Relaxed point defects in CaPd (Pm-3m)

Each is one defect in a periodic cell, named by the atoms that it adds and removes. Nearby atoms may have rearranged, and its site needn't be the most stable one. Unless it was free, the lattice is the bulk crystal's, which may come from another functional.

One Ca vacancy (Ca26Pd27), relaxed in r2SCAN:
53
Lattice="10.5121 0 0 0 10.5121 0 0 0 10.5121" pbc="T T T"
Ca 3.266 0 0
Ca 7.246 0 0
Ca 0 3.266 0
Ca 3.516 3.516 0
Ca 6.996 3.516 0
Ca 3.516 6.996 0
Ca 6.996 6.996 0
Ca 0 7.246 0
Pd 5.256 1.671 1.671
Pd 1.671 5.256 1.671
Pd 8.841 5.256 1.671
Pd 5.256 8.841 1.671
Pd 5.256 5.256 1.752
Pd 1.85 1.85 1.85
Pd 8.662 1.85 1.85
Pd 1.85 8.662 1.85
Pd 8.662 8.662 1.85
Ca 0 0 3.266
Ca 3.516 0 3.516
Ca 6.996 0 3.516
Ca 0 3.516 3.516
Ca 3.513 3.513 3.513
Ca 6.999 3.513 3.513
Ca 0 6.996 3.516
Ca 3.513 6.999 3.513
Ca 6.999 6.999 3.513
Pd 1.671 1.671 5.256
Pd 8.841 1.671 5.256
Pd 5.256 1.752 5.256
Pd 1.752 5.256 5.256
Pd 5.256 5.256 5.256
Pd 8.76 5.256 5.256
Pd 1.671 8.841 5.256
Pd 5.256 8.76 5.256
Pd 8.841 8.841 5.256
Ca 3.516 0 6.996
Ca 6.996 0 6.996
Ca 0 3.516 6.996
Ca 3.513 3.513 6.999
Ca 6.999 3.513 6.999
Ca 0 6.996 6.996
Ca 3.513 6.999 6.999
Ca 6.999 6.999 6.999
Ca 0 0 7.246
Pd 1.85 1.85 8.662
Pd 8.662 1.85 8.662
Pd 1.85 8.662 8.662
Pd 8.662 8.662 8.662
Pd 5.256 1.671 8.841
Pd 1.671 5.256 8.841
Pd 5.256 5.256 8.76
Pd 8.841 5.256 8.841
Pd 5.256 8.841 8.841
